Relaxed structures from a DFT study of Bi on In's site in InAl7N8 (Cm)

They can include metastable forms and reference structures, such as a clean host or a free molecule. Learned potentials proposed many of the starting structures, and made any amorphous part.

A periodic cell (Al56BiIn7N64, charge -1, atomic moments summing to 0.6 μB), relaxed in r2SCAN:
128
Lattice="-10.1702 -6.3149 -0.003 10.1702 -6.3149 0.003 0.0301 -6.3149 10.9582" pbc="T T T"
N 1.918 -9.484 0.034
Al -5.312 -6.316 0.043
N -3.205 -6.311 0.033
In -0.025 -6.307 0.008
N 2.09 -6.32 0.009
Al 5.019 -6.317 0.043
N 6.954 -6.312 0.025
N 1.935 -3.162 0.035
N -2.98 -3.141 0.002
Al -0.038 -3.085 0.036
Al -0.054 -9.524 0.057
Al -2.574 -7.888 0.95
Al -2.57 -4.734 0.947
Al -2.582 -11.058 0.966
Al 2.619 -11.038 0.961
N -0.682 -8.015 1.008
Al -7.531 -7.927 0.96
Al 2.519 -7.899 0.954
Al 7.579 -7.875 0.973
N 4.396 -7.78 1.021
N 4.4 -4.855 1.023
Al 2.525 -4.743 0.956
N -0.677 -4.591 1.002
N -0.763 -10.918 1.086
N -5.662 -7.862 1.069
N -5.675 -4.773 1.068
N -0.758 -1.685 1.095
N -8.271 -7.905 2.747
Al -0.031 -7.919 2.749
Al -0.029 -4.706 2.745
N -3.218 -11.075 2.784
Al 5.106 -11.06 2.789
Al -0.031 -11.041 2.761
N 1.898 -11.045 2.752
Al -5.061 -7.888 2.791
N -3.159 -7.879 2.788
N 1.888 -7.916 2.765
Al 5.045 -7.877 2.765
N 6.95 -7.867 2.788
Al 10.143 -7.897 2.779
Al 5.048 -4.755 2.767
N -3.16 -4.749 2.784
N 1.889 -4.714 2.765
N -0.711 -9.475 3.538
N -5.792 -6.316 3.525
N 4.346 -6.316 3.528
N -0.715 -3.15 3.531
Al 2.486 -12.63 3.647
Al -7.589 -9.468 3.647
Al 2.579 -9.481 3.646
Al -2.51 -12.627 3.662
N -0.586 -12.627 3.694
N -5.67 -9.474 3.68
Al -2.596 -9.483 3.657
N 4.499 -9.473 3.679
Al 7.569 -9.46 3.659
Al -2.489 -6.314 3.665
N -0.574 -6.312 3.658
Al 2.462 -6.315 3.65
In 0.014 -15.777 5.477
N -2.964 -12.628 5.495
Al -0.018 -12.628 5.527
N 1.934 -12.632 5.505
In 5.098 -12.631 5.484
N -8.047 -9.469 5.479
Al -5.103 -9.474 5.515
N -3.152 -9.47 5.509
In 0.014 -9.474 5.486
N 2.125 -9.48 5.477
Al 5.067 -9.472 5.513
N 7.019 -9.471 5.51
N -2.962 -6.315 5.496
Al -0.024 -6.316 5.512
N 1.929 -6.315 5.503
In 5.097 -6.314 5.472
Al -2.528 -14.207 6.437
Al 2.544 -14.211 6.439
Al 2.545 -11.051 6.436
Al -7.619 -11.049 6.425
Al -2.527 -11.049 6.438
Al 7.637 -11.049 6.442
Al -2.528 -7.892 6.444
Al 2.557 -7.901 6.42
N -0.652 -14.093 6.503
N -0.652 -11.165 6.501
N -5.741 -10.936 6.481
N 4.421 -10.939 6.487
N -5.75 -8.007 6.488
N 4.435 -8.01 6.48
N -0.649 -7.785 6.491
N -0.655 -4.837 6.473
N -3.155 -14.236 8.237
N 1.903 -14.197 8.247
Al 5.055 -14.234 8.234
N -8.262 -11.085 8.234
Al -0.018 -11.073 8.247
N 1.903 -11.069 8.244
Al 10.148 -11.06 8.225
Al -5.061 -11.022 8.211
N -3.159 -11.022 8.237
Al 5.054 -11.026 8.23
N 6.954 -11.017 8.234
N -3.212 -7.919 8.236
N 1.925 -7.871 8.22
Al 5.113 -7.924 8.211
Al -0.016 -14.19 8.251
Al -0.01 -7.872 8.253
N -0.843 -6.295 8.849
N -5.567 -12.631 9.047
N -0.721 -12.632 9.01
N -5.805 -9.484 8.995
N 4.369 -9.461 8.994
Al -2.492 -15.794 9.132
N -0.574 -15.791 9.146
Al 2.477 -15.802 9.14
Al -7.466 -12.64 9.076
Al 2.578 -12.631 9.139
N 4.498 -12.629 9.142
Al 7.502 -12.622 9.122
Al -2.494 -9.463 9.132
N -0.584 -9.479 9.137
Al 2.482 -9.464 9.134
Al -2.625 -12.628 9.154
Bi 0.257 -6.382 10.8
In 5.121 -15.762 10.941
N -7.488 -12.641 10.943
In 5.125 -9.504 10.936
N -2.95 -15.793 10.955

A periodic cell (Al56BiIn7N64, charge +1, atomic moments summing to 0.7 μB), relaxed in r2SCAN:
128
Lattice="-10.1702 -6.3149 -0.003 10.1702 -6.3149 0.003 0.0301 -6.3149 10.9582" pbc="T T T"
N -2.964 -9.47 0.006
N 1.929 -9.48 0.033
Al -0.016 -9.436 0.03
N -7.934 -6.315 0.017
Al -5.094 -6.314 0.04
N -3.149 -6.315 0.027
N 2.126 -6.315 0.011
Al 5.054 -6.314 0.039
N 7.028 -6.314 0.027
N -2.964 -3.159 0.006
Al -0.016 -3.193 0.03
N 1.929 -3.149 0.033
Al -2.587 -11.036 0.969
Al 2.595 -11.022 0.983
N -0.688 -10.899 1.048
N -0.658 -8.002 1.019
Al -7.575 -7.922 0.98
Al -2.538 -7.891 0.96
Al 2.554 -7.889 0.963
Al 7.583 -7.908 0.972
N -5.716 -7.787 1.021
N 4.433 -7.782 1.016
N -5.716 -4.842 1.022
N 4.433 -4.847 1.016
Al -2.538 -4.739 0.96
Al 2.553 -4.74 0.963
N -0.658 -4.628 1.019
N -0.689 -1.73 1.048
Al 0.002 -14.235 2.798
N -3.183 -11.069 2.772
Al 0.002 -11.025 2.798
N 1.91 -11.035 2.766
N -8.261 -7.91 2.763
Al -5.078 -7.877 2.767
N -3.169 -7.876 2.769
Al -0.005 -7.907 2.761
N 1.91 -7.912 2.767
Al 5.071 -7.876 2.764
N 6.988 -7.876 2.775
Al -5.078 -4.753 2.767
N -3.169 -4.754 2.768
Al 5.071 -4.754 2.764
Al -0.005 -4.722 2.761
N 1.91 -4.718 2.767
N -0.709 -9.47 3.524
N -5.788 -6.315 3.522
N 4.374 -6.315 3.528
N -0.709 -3.16 3.524
Al -2.497 -12.63 3.659
N -0.569 -12.63 3.664
Al 2.5 -12.63 3.661
Al -7.571 -9.478 3.659
N -5.654 -9.472 3.666
Al -2.599 -9.47 3.658
Al 2.6 -9.467 3.661
N 4.516 -9.472 3.669
Al 7.571 -9.475 3.661
Al -2.487 -6.315 3.657
N -0.567 -6.315 3.664
Al 2.488 -6.315 3.659
In -5.06 -12.63 5.479
N -2.948 -12.63 5.486
Al -0.005 -12.63 5.525
N 1.944 -12.63 5.507
In -10.145 -9.469 5.473
N -8.036 -9.475 5.486
Al -5.093 -9.472 5.517
N -3.142 -9.476 5.506
In 0.025 -9.477 5.476
N 2.134 -9.47 5.489
Al 5.078 -9.472 5.52
N 7.029 -9.469 5.509
In -5.064 -6.315 5.48
N -2.953 -6.315 5.487
Al -0.009 -6.315 5.508
N 1.942 -6.315 5.511
Al -2.519 -14.207 6.436
Al 2.562 -14.211 6.436
Al -7.603 -11.052 6.43
Al -2.52 -11.053 6.436
Al 2.563 -11.049 6.436
Al 7.64 -11.049 6.431
Al -2.53 -7.895 6.428
Al 2.568 -7.893 6.433
N -0.641 -14.097 6.496
N -0.641 -11.163 6.496
N -5.727 -10.939 6.495
N 4.438 -10.937 6.494
N -5.733 -8.007 6.491
N 4.443 -8.006 6.498
N -0.649 -7.784 6.478
N -0.65 -4.846 6.479
N -3.154 -14.228 8.244
Al 0.01 -14.186 8.236
N 1.924 -14.193 8.247
N -8.253 -11.078 8.248
Al 0.01 -11.073 8.236
N 1.924 -11.067 8.247
Al -5.064 -11.03 8.231
N -3.154 -11.032 8.244
Al 5.081 -11.027 8.233
N 6.995 -11.024 8.241
Al 10.178 -11.042 8.2
Al -5.09 -7.918 8.23
N -3.176 -7.921 8.237
Al 0.008 -7.903 8.197
Al 5.106 -7.914 8.234
N 1.917 -7.867 8.251
N -0.756 -6.315 8.905
N -0.689 -12.63 9.005
N -5.782 -9.478 9.001
N 4.388 -9.466 9.004
Al -2.481 -15.786 9.132
N -0.554 -15.794 9.147
Al 2.505 -15.788 9.132
Al -7.514 -12.63 9.101
N -5.616 -12.63 9.139
Al -2.578 -12.63 9.132
Al 2.61 -12.63 9.136
N 4.535 -12.63 9.146
Al 7.518 -12.63 9.108
Al -2.481 -9.474 9.131
N -0.554 -9.465 9.147
Al 2.505 -9.472 9.132
In -5.045 -9.469 10.947
Bi 0.049 -6.315 10.932
In 0.043 -12.63 10.957
In 5.126 -9.476 10.95

A periodic cell (Al28BiIn3N32, charge +2), relaxed in HSE06:
64
Lattice="-5.0701 6.3149 5.4776 5.0701 6.3149 -5.4776 -5.1002 6.3149 -5.4806" pbc="T T T"
Al -0.014 11.034 -8.152
N -0.735 9.479 -7.448
Al -2.622 9.476 -7.307
Al -2.524 12.63 -7.302
N -0.596 12.63 -7.302
Al -2.622 15.784 -7.307
N -3.016 6.316 -5.464
Al -5.102 9.525 -5.467
N -3.169 9.468 -5.451
In -0.006 9.478 -5.494
N 2.104 9.471 -5.466
In -5.089 12.63 -5.484
N -2.985 12.629 -5.475
Al -5.102 15.735 -5.467
N -3.169 15.791 -5.451
Al -0.019 6.315 -5.442
N 1.948 6.315 -5.449
Al -0.031 12.63 -5.44
N -0.663 7.782 -4.48
Al -2.522 7.939 -4.495
Al 2.478 7.906 -4.514
N -5.745 7.985 -4.481
N -5.756 10.94 -4.465
Al -2.552 11.061 -4.527
N -0.671 11.162 -4.467
Al -2.552 14.198 -4.527
N -5.756 14.32 -4.465
N -5.745 17.274 -4.48
Al 0.002 11.02 -2.757
N -3.185 4.717 -2.715
Al -0.021 4.764 -2.723
N 1.897 4.752 -2.714
Al -5.084 7.911 -2.674
N -3.185 7.912 -2.715
Al -0.02 7.866 -2.723
N 1.897 7.878 -2.714
Al -5.101 11.029 -2.727
N -3.184 11.034 -2.714
Al -5.101 14.23 -2.727
N -3.184 14.225 -2.714
N -0.717 6.315 -1.953
N -5.805 9.466 -1.97
Al -7.562 12.63 -1.875
N -0.706 12.63 -1.947
Al -2.503 3.152 -1.82
N -0.579 3.155 -1.815
Al -2.599 6.315 -1.819
Al -2.502 9.478 -1.82
N -0.578 9.474 -1.815
N -5.662 12.63 -1.804
Al -2.672 12.63 -1.838
N -3.154 6.315 0.027
In -5.077 9.467 -0.016
N -2.967 9.473 0.011
Bi 0.002 12.626 -0.012
Al -2.534 4.74 0.949
Al -2.534 7.89 0.949
N -5.742 7.783 1.01
Al -7.594 11.006 0.982
Al -2.592 11.039 0.964
N -5.734 11.163 0.998
Al -5.068 7.925 2.719
N -3.17 4.757 2.771
N -3.17 7.873 2.771

A periodic cell (Al28BiIn3N32, charge +1, net moment 1 μB), relaxed in HSE06:
64
Lattice="-5.0701 6.3149 5.4776 5.0701 6.3149 -5.4776 -5.1002 6.3149 -5.4806" pbc="T T T"
Al -0.027 11.029 -8.157
N -0.738 9.471 -7.426
Al -2.625 9.47 -7.287
Al -2.518 12.631 -7.285
N -0.593 12.631 -7.286
Al -2.625 15.792 -7.287
In 0.004 9.474 -5.484
N 2.106 9.476 -5.456
In -5.086 12.631 -5.469
N -2.981 12.631 -5.456
N -2.875 6.316 -5.445
Al -0.034 6.316 -5.421
N 1.936 6.316 -5.436
Al -5.117 9.5 -5.434
N -3.171 9.463 -5.433
Al -0.035 12.631 -5.43
Al -5.117 15.761 -5.434
N -3.171 15.798 -5.433
Al -2.504 7.923 -4.486
Al 2.491 7.906 -4.496
N -5.758 10.946 -4.456
Al -2.55 11.054 -4.513
N -0.67 11.153 -4.471
Al -2.55 14.207 -4.513
N -5.758 14.316 -4.456
N -0.638 7.795 -4.447
N -5.775 8.014 -4.439
N -5.775 17.248 -4.439
N -3.186 4.72 -2.701
Al -0.013 4.758 -2.697
N 1.898 4.753 -2.687
Al -5.097 7.917 -2.68
N -3.186 7.912 -2.701
Al -0.013 7.874 -2.697
N 1.898 7.879 -2.687
Al -5.103 11.028 -2.718
N -3.194 11.023 -2.706
Al -0.017 11.045 -2.745
Al -5.103 14.233 -2.718
N -3.194 14.238 -2.706
N -0.771 12.631 -2.02
N -0.718 6.316 -1.938
N -5.808 9.476 -1.948
Al -2.502 3.155 -1.809
N -0.579 3.151 -1.798
Al -2.604 6.316 -1.807
Al -2.502 9.476 -1.809
N -0.579 9.48 -1.798
Al -7.544 12.631 -1.841
N -5.639 12.631 -1.805
Al -2.672 12.631 -1.835
N -3.156 6.316 0.041
In -5.067 9.473 -0.006
N -2.964 9.471 0.021
Bi -10.139 12.631 -0.026
Al -2.536 4.74 0.966
N -5.74 7.793 1.007
Al -2.536 7.892 0.966
Al -7.574 11.024 0.992
Al -2.579 11.041 0.982
N -5.708 11.152 1.031
Al -5.087 7.902 2.733
N -3.175 4.763 2.785
N -3.175 7.869 2.785

A periodic cell (Al28BiIn3N32), relaxed in HSE06:
64
Lattice="-5.0701 6.3149 5.4776 5.0701 6.3149 -5.4776 -5.1002 6.3149 -5.4806" pbc="T T T"
Al -0.049 11.027 -8.18
N -0.743 9.462 -7.424
Al -2.631 9.461 -7.284
Al -2.517 12.631 -7.278
N -0.596 12.631 -7.283
Al -2.631 15.801 -7.284
N -2.575 6.316 -5.457
In 0.013 9.487 -5.491
N 2.107 9.483 -5.464
In -5.09 12.631 -5.466
Al -0.171 6.316 -5.418
N 1.876 6.316 -5.436
Al -5.136 9.473 -5.421
N -3.175 9.454 -5.428
N -2.986 12.631 -5.449
Al -0.037 12.631 -5.433
Al -5.136 15.789 -5.421
N -3.175 15.808 -5.428
Al -2.462 7.912 -4.491
Al 2.468 7.892 -4.504
N -5.761 10.943 -4.464
Al -2.551 11.049 -4.512
N -0.672 11.157 -4.478
Al -2.551 14.212 -4.512
N -5.761 14.319 -4.464
N -0.595 7.845 -4.408
N -5.824 8.017 -4.433
N -5.823 17.245 -4.434
N -3.194 4.724 -2.71
Al 0.001 4.746 -2.674
N 1.902 4.753 -2.669
Al -5.119 7.92 -2.702
N -3.194 7.908 -2.711
Al 0.001 7.886 -2.674
N 1.902 7.879 -2.668
Al -5.096 11.024 -2.73
N -3.196 11.01 -2.712
Al -0.043 11.071 -2.735
Al -5.096 14.238 -2.73
N -3.196 14.252 -2.712
N -0.827 12.631 -2.025
N -0.721 6.316 -1.936
N -5.813 9.485 -1.946
N -5.605 12.631 -1.864
N -0.582 3.143 -1.789
Al -2.503 3.16 -1.814
Al -2.613 6.316 -1.816
Al -2.503 9.471 -1.814
N -0.582 9.489 -1.789
Al -7.511 12.631 -1.84
Al -2.693 12.631 -1.822
N -3.157 6.316 0.038
In -5.057 9.46 -0.014
N -2.963 9.463 0.014
Bi -10.074 12.631 -0.033
Al -2.539 4.738 0.968
N -5.742 7.79 1
Al -2.539 7.894 0.968
Al -7.533 11.034 0.987
Al -2.602 11.055 0.974
N -5.665 11.102 1.069
Al -5.113 7.875 2.743
N -3.185 4.769 2.783
N -3.185 7.863 2.783

A periodic cell (Al28BiIn3N32, charge -1, net moment 1 μB), relaxed in HSE06:
64
Lattice="-5.0701 6.3149 5.4776 5.0701 6.3149 -5.4776 -5.1002 6.3149 -5.4806" pbc="T T T"
Al -0.064 11.048 -8.171
N -0.743 9.469 -7.412
Al -2.63 9.466 -7.276
Al -2.518 12.636 -7.265
N -0.598 12.639 -7.252
Al -2.622 15.801 -7.289
In 0.007 9.497 -5.475
N 2.095 9.487 -5.478
In -5.09 12.648 -5.458
Al -0.253 6.322 -5.418
N 1.825 6.323 -5.435
Al -5.144 9.416 -5.411
N -3.167 9.462 -5.423
N -2.985 12.631 -5.436
Al -0.029 12.633 -5.413
N -3.146 15.79 -5.426
Al -5.124 15.872 -5.43
Al -2.478 7.908 -4.502
Al 2.461 7.884 -4.505
N -5.746 10.938 -4.485
Al -2.542 11.051 -4.5
N -0.662 11.166 -4.452
Al -2.539 14.21 -4.505
N -5.749 14.359 -4.482
N -0.603 7.867 -4.389
N -5.877 8.022 -4.401
N -5.864 17.28 -4.385
N -3.201 4.734 -2.723
Al -0.001 4.747 -2.656
Al -5.137 7.911 -2.723
N -3.204 7.906 -2.714
Al -0.007 7.893 -2.664
N 1.889 7.877 -2.652
Al -5.09 11.019 -2.748
N -3.196 11.012 -2.709
Al -0.033 11.085 -2.685
Al -5.093 14.259 -2.746
N -3.201 14.265 -2.717
N 1.893 4.759 -2.647
N -0.858 12.66 -2.042
N -0.726 6.319 -1.929
N -5.805 9.49 -1.942
Al -7.485 12.622 -1.874
N -5.588 12.638 -1.913
Al -2.508 3.167 -1.819
N -0.591 3.15 -1.786
Al -2.616 6.322 -1.822
Al -2.508 9.472 -1.815
N -0.6 9.482 -1.792
Al -2.712 12.643 -1.805
Bi -9.948 12.537 -0.133
N -3.145 6.324 0.037
In -5.053 9.461 -0.013
N -2.964 9.478 0.015
N -7.483 12.624 -0.006
Al -2.522 4.729 0.95
N -5.73 7.795 1.009
Al -2.525 7.913 0.962
Al -7.52 11.022 0.973
Al -2.618 11.086 0.981
N -5.654 11.085 1.093
N -3.16 4.761 2.752
Al -5.117 7.887 2.761
N -3.178 7.867 2.778

A periodic cell (Al28BiIn3N32, charge -2), relaxed in HSE06:
64
Lattice="-5.0701 6.3149 5.4776 5.0701 6.3149 -5.4776 -5.1002 6.3149 -5.4806" pbc="T T T"
Al -0.085 11.044 -8.239
N -0.719 9.457 -7.415
Al -2.606 9.485 -7.322
Al -2.52 12.639 -7.282
N -0.6 12.632 -7.253
Al -2.632 15.813 -7.292
Bi -4.793 6.526 -5.648
N 1.794 6.314 -5.452
In 0.018 9.505 -5.496
N 2.101 9.472 -5.479
In -5.083 12.598 -5.48
N -2.978 12.655 -5.451
Al -0.277 6.328 -5.445
N -3.108 9.518 -5.449
N -3.166 15.817 -5.443
Al -5.159 15.878 -5.413
Al 2.443 7.857 -4.511
Al -2.436 7.96 -4.54
N -5.74 10.882 -4.518
Al -2.525 11.079 -4.522
N -0.648 11.172 -4.472
Al -2.537 14.231 -4.508
N -5.73 14.31 -4.525
N -0.575 7.884 -4.386
N -5.893 7.994 -4.374
N -5.959 17.132 -4.357
N -3.204 7.911 -2.757
Al -5.093 10.999 -2.78
Al -5.09 14.256 -2.779
N -3.215 4.744 -2.737
Al -0.031 4.759 -2.687
N 1.859 4.779 -2.657
Al -5.143 7.899 -2.711
Al -0.006 7.903 -2.659
N 1.883 7.888 -2.655
N -3.205 11.008 -2.743
Al -0.049 11.075 -2.712
N -3.197 14.26 -2.723
N -0.871 12.591 -2.05
N -5.576 12.627 -1.966
N -0.738 6.333 -1.944
N -5.817 9.485 -1.948
Al -7.471 12.676 -1.921
Al -2.518 3.18 -1.838
N -0.626 3.187 -1.823
Al -2.626 6.323 -1.847
Al -2.518 9.48 -1.845
N -0.598 9.493 -1.798
Al -2.713 12.623 -1.809
N -7.419 12.682 -0.059
Al -0.001 3.025 0.002
N -3.139 6.317 0.016
In -5.091 9.458 0.001
N -3.012 9.463 -0.047
Al -5.093 6.332 0.063
Al -2.515 4.72 0.936
Al -2.506 7.931 0.908
Al -7.592 11.089 0.935
N -5.729 7.789 1.041
Al -2.619 11.059 0.957
N -5.698 11.099 1.069
N -3.131 7.905 2.695
N -3.173 4.783 2.756
Al -5.083 7.868 2.838

A periodic cell (Al28BiIn3N32, charge -4), relaxed in HSE06:
64
Lattice="-5.0701 6.3149 5.4776 5.0701 6.3149 -5.4776 -5.1002 6.3149 -5.4806" pbc="T T T"
Al -0.047 11.088 -8.259
N -0.731 9.485 -7.425
Al -2.61 9.479 -7.298
Al -2.518 12.631 -7.256
Al -2.611 15.783 -7.298
N -0.599 12.631 -7.232
Bi -4.555 6.317 -5.472
In -0.036 9.493 -5.479
N 2.04 9.467 -5.486
Al -0.277 6.316 -5.423
N 1.74 6.316 -5.44
Al -5.114 9.298 -5.426
N -3.108 9.502 -5.428
In -5.071 12.63 -5.442
N -2.966 12.631 -5.418
N -3.109 15.761 -5.428
Al -5.115 15.962 -5.425
Al -2.514 7.877 -4.518
Al 2.412 7.87 -4.503
N -5.734 10.893 -4.54
Al -2.505 11.063 -4.471
Al -2.505 14.199 -4.471
N -5.734 14.367 -4.541
N -0.609 7.875 -4.352
N -0.629 11.16 -4.431
N -6 8.096 -4.344
N -6 17.164 -4.343
Al -5.117 7.858 -2.782
Al -5.112 10.981 -2.79
Al -5.112 14.28 -2.79
N -3.167 4.709 -2.671
N -3.167 7.923 -2.67
N -3.238 10.975 -2.723
N -3.238 14.287 -2.723
Al -0.033 4.727 -2.633
N 1.85 4.773 -2.623
Al -0.033 7.905 -2.633
N 1.85 7.859 -2.623
Al -0.033 11.147 -2.598
N -1.005 12.631 -2.149
N -5.565 12.631 -2.033
N -0.73 6.316 -1.907
N -5.801 9.461 -1.947
Al -7.495 12.631 -1.926
Al -2.512 3.144 -1.803
N -0.602 3.131 -1.775
Al -2.615 6.316 -1.813
Al -2.512 9.488 -1.803
N -0.602 9.501 -1.775
Al -2.758 12.631 -1.818
N -7.261 12.63 -0.106
N -3.131 6.316 0.043
In -5.106 9.453 -0.002
N -3.03 9.48 -0.009
Al -5.087 6.316 0.089
Al -2.512 4.686 0.926
Al -2.512 7.946 0.926
N -5.699 7.787 1.046
Al -7.583 11.07 0.959
Al -2.657 11.077 0.975
N -5.679 11.071 1.125
N -3.14 4.734 2.718
N -3.139 7.898 2.717
Al -5.102 7.8 2.88

A periodic cell (Al28BiIn3N32, charge -3, net moment 1 μB), relaxed in HSE06:
64
Lattice="-5.0701 6.3149 5.4776 5.0701 6.3149 -5.4776 -5.1002 6.3149 -5.4806" pbc="T T T"
Al -0.072 11.068 -8.255
N -0.722 9.475 -7.427
Al -2.605 9.489 -7.321
Al -2.521 12.641 -7.279
N -0.601 12.637 -7.251
Al -2.623 15.803 -7.306
Bi -4.653 6.425 -5.574
N 1.759 6.319 -5.453
Al -5.103 9.311 -5.458
N -3.102 9.522 -5.45
In -0.012 9.51 -5.492
N 2.068 9.476 -5.496
In -5.079 12.615 -5.472
Al -0.282 6.325 -5.445
N -2.974 12.651 -5.445
N -3.14 15.797 -5.445
Al -5.14 15.924 -5.429
Al -2.477 7.927 -4.546
Al 2.422 7.867 -4.518
N -5.734 10.887 -4.538
Al -2.516 11.079 -4.508
N -0.64 11.177 -4.453
Al -2.525 14.223 -4.502
N -5.729 14.341 -4.542
N -0.593 7.887 -4.379
N -5.957 8.045 -4.371
N -5.982 17.149 -4.357
Al -5.138 7.887 -2.757
Al -5.101 10.996 -2.794
Al -5.099 14.27 -2.793
N -3.195 4.734 -2.722
Al -0.031 4.744 -2.667
N -3.19 7.922 -2.729
Al -0.022 7.908 -2.656
N -3.218 11.002 -2.742
Al -0.04 11.117 -2.663
N -3.214 14.275 -2.733
N 1.855 4.782 -2.649
N 1.862 7.878 -2.647
N -0.927 12.62 -2.071
N -5.809 9.479 -1.954
N -5.571 12.633 -2.007
N -0.737 6.327 -1.937
Al -7.484 12.657 -1.935
Al -2.515 3.167 -1.832
N -0.613 3.159 -1.805
Al -2.624 6.325 -1.843
Al -2.516 9.488 -1.837
N -0.602 9.502 -1.796
Al -2.731 12.633 -1.813
N -7.324 12.657 -0.088
N -3.135 6.321 0.018
In -5.098 9.454 -0.007
N -3.021 9.475 -0.04
Al -5.09 6.33 0.068
Al -2.51 4.706 0.918
Al -2.506 7.944 0.906
Al -7.585 11.083 0.933
N -5.717 7.788 1.042
Al -2.64 11.073 0.956
N -5.686 11.084 1.09
N -3.154 4.761 2.721
N -3.131 7.909 2.694
Al -5.088 7.837 2.856

A periodic cell (Al28BiIn3N32, charge +2), relaxed in DD-RSH-CAM:
64
Lattice="-5.0701 6.3149 5.4776 5.0701 6.3149 -5.4776 -5.1002 6.3149 -5.4806" pbc="T T T"
Al -0.014 11.033 -8.153
N -0.734 9.48 -7.45
Al -2.621 9.476 -7.309
Al -2.524 12.63 -7.301
N -0.596 12.63 -7.303
Al -2.621 15.784 -7.308
N -3.02 6.316 -5.464
Al -5.102 9.525 -5.466
N -3.167 9.468 -5.451
In -0.009 9.478 -5.493
N 2.104 9.47 -5.466
In -5.092 12.63 -5.483
N -2.984 12.629 -5.475
Al -5.102 15.735 -5.466
N -3.167 15.791 -5.451
Al -0.022 6.314 -5.44
N 1.948 6.315 -5.449
Al -0.031 12.63 -5.437
N -0.665 7.78 -4.479
Al -2.522 7.938 -4.495
Al 2.48 7.906 -4.515
N -5.743 7.984 -4.482
N -5.756 10.937 -4.464
Al -2.55 11.063 -4.526
N -0.671 11.164 -4.464
Al -2.55 14.196 -4.526
N -5.755 14.323 -4.465
N -5.743 17.275 -4.481
Al 0.002 11.02 -2.757
N -3.186 4.718 -2.715
Al -0.021 4.765 -2.724
N 1.897 4.752 -2.715
Al -5.084 7.912 -2.675
N -3.186 7.912 -2.715
Al -0.021 7.864 -2.724
N 1.898 7.878 -2.715
Al -5.102 11.028 -2.727
N -3.184 11.036 -2.714
Al -5.102 14.231 -2.728
N -3.184 14.224 -2.714
N -0.716 6.315 -1.956
N -5.804 9.465 -1.973
Al -7.564 12.63 -1.875
N -0.704 12.63 -1.944
Al -2.503 3.151 -1.819
N -0.579 3.155 -1.815
Al -2.597 6.315 -1.821
Al -2.503 9.479 -1.819
N -0.579 9.474 -1.815
N -5.665 12.63 -1.805
Al -2.671 12.63 -1.837
N -3.151 6.315 0.026
In -5.079 9.467 -0.015
N -2.966 9.474 0.011
Bi 0 12.626 -0.011
Al -2.532 4.737 0.948
Al -2.532 7.893 0.948
N -5.742 7.781 1.013
Al -7.594 11.007 0.982
Al -2.591 11.038 0.963
N -5.736 11.165 0.999
Al -5.068 7.924 2.719
N -3.171 4.757 2.77
N -3.171 7.873 2.771

A periodic cell (Al28BiIn3N32, charge +1, net moment 1 μB), relaxed in DD-RSH-CAM:
64
Lattice="-5.0701 6.3149 5.4776 5.0701 6.3149 -5.4776 -5.1002 6.3149 -5.4806" pbc="T T T"
Al -0.027 11.03 -8.159
N -0.737 9.472 -7.429
Al -2.623 9.47 -7.289
Al -2.518 12.631 -7.283
N -0.594 12.631 -7.284
Al -2.623 15.791 -7.289
In 0.001 9.475 -5.483
N 2.106 9.474 -5.456
In -5.089 12.631 -5.468
N -2.981 12.631 -5.456
N -2.877 6.316 -5.444
Al -0.037 6.316 -5.42
N 1.936 6.316 -5.436
Al -5.117 9.497 -5.433
N -3.169 9.464 -5.433
Al -0.035 12.631 -5.426
Al -5.117 15.765 -5.433
N -3.169 15.798 -5.433
Al -2.504 7.922 -4.486
Al 2.493 7.907 -4.496
N -5.758 10.941 -4.456
Al -2.548 11.057 -4.512
N -0.67 11.156 -4.467
Al -2.548 14.205 -4.513
N -5.758 14.32 -4.456
N -0.64 7.793 -4.446
N -5.774 8.008 -4.442
N -5.774 17.253 -4.442
N -3.186 4.72 -2.701
Al -0.013 4.759 -2.699
N 1.898 4.753 -2.688
Al -5.098 7.916 -2.682
N -3.186 7.911 -2.7
Al -0.013 7.873 -2.699
N 1.898 7.879 -2.688
Al -5.104 11.027 -2.719
N -3.195 11.025 -2.706
Al -0.017 11.046 -2.743
Al -5.104 14.235 -2.719
N -3.195 14.237 -2.706
N -5.807 9.474 -1.951
N -0.772 12.631 -2.018
N -0.717 6.316 -1.94
Al -2.503 3.155 -1.808
N -0.58 3.152 -1.798
Al -2.603 6.316 -1.808
Al -2.503 9.477 -1.808
N -0.58 9.48 -1.798
Al -7.547 12.631 -1.841
N -5.642 12.631 -1.806
Al -2.672 12.631 -1.835
N -3.153 6.316 0.042
In -5.07 9.472 -0.005
N -2.964 9.472 0.022
Bi -10.14 12.631 -0.026
Al -2.534 4.738 0.965
N -5.74 7.791 1.011
Al -2.534 7.894 0.965
Al -7.574 11.025 0.992
Al -2.577 11.04 0.981
N -5.71 11.154 1.031
Al -5.087 7.901 2.735
N -3.175 4.762 2.784
N -3.175 7.87 2.784
